Relaxed crystal structures

NiHg4 (Im-3m), relaxed in r2SCAN:
{"group": "Im-3m", "cell": {"a": 6.075}, "sites": [["Ni", "2a", 0, 0, 0], ["Hg", "8c", 0.25, 0.25, 0.25]]}

PdHg4 (Im-3m), relaxed in r2SCAN:
{"group": "Im-3m", "cell": {"a": 6.283}, "sites": [["Pd", "2a", 0, 0, 0], ["Hg", "8c", 0.25, 0.25, 0.25]]}

IrHg4 (Im-3m), relaxed in r2SCAN:
{"group": "Im-3m", "cell": {"a": 6.271}, "sites": [["Ir", "2a", 0, 0, 0], ["Hg", "8c", 0.25, 0.25, 0.25]]}

Ba4Pt (Im-3m), relaxed in r2SCAN:
{"group": "Im-3m", "cell": {"a": 7.694}, "sites": [["Pt", "2a", 0, 0, 0], ["Ba", "8c", 0.25, 0.25, 0.25]]}

CuHg4 (Im-3m), relaxed in r2SCAN:
{"group": "Im-3m", "cell": {"a": 6.183}, "sites": [["Cu", "2a", 0, 0, 0], ["Hg", "8c", 0.25, 0.25, 0.25]]}

RhHg4 (Im-3m), relaxed in PBEsol:
{"group": "Im-3m", "cell": {"a": 6.201}, "sites": [["Rh", "2a", 0, 0, 0], ["Hg", "8c", 0.25, 0.25, 0.25]]}

MgHg4 (Im-3m), relaxed in PBEsol:
{"group": "Im-3m", "cell": {"a": 6.438}, "sites": [["Mg", "2a", 0, 0, 0], ["Hg", "8c", 0.25, 0.25, 0.25]]}

PtTl4 (Im-3m), relaxed in PBEsol:
{"group": "Im-3m", "cell": {"a": 6.544}, "sites": [["Pt", "2a", 0, 0, 0], ["Tl", "8c", 0.25, 0.25, 0.25]]}

TiHg4 (Im-3m), relaxed in PBEsol:
{"group": "Im-3m", "cell": {"a": 6.394}, "sites": [["Ti", "2a", 0, 0, 0], ["Hg", "8c", 0.25, 0.25, 0.25]]}
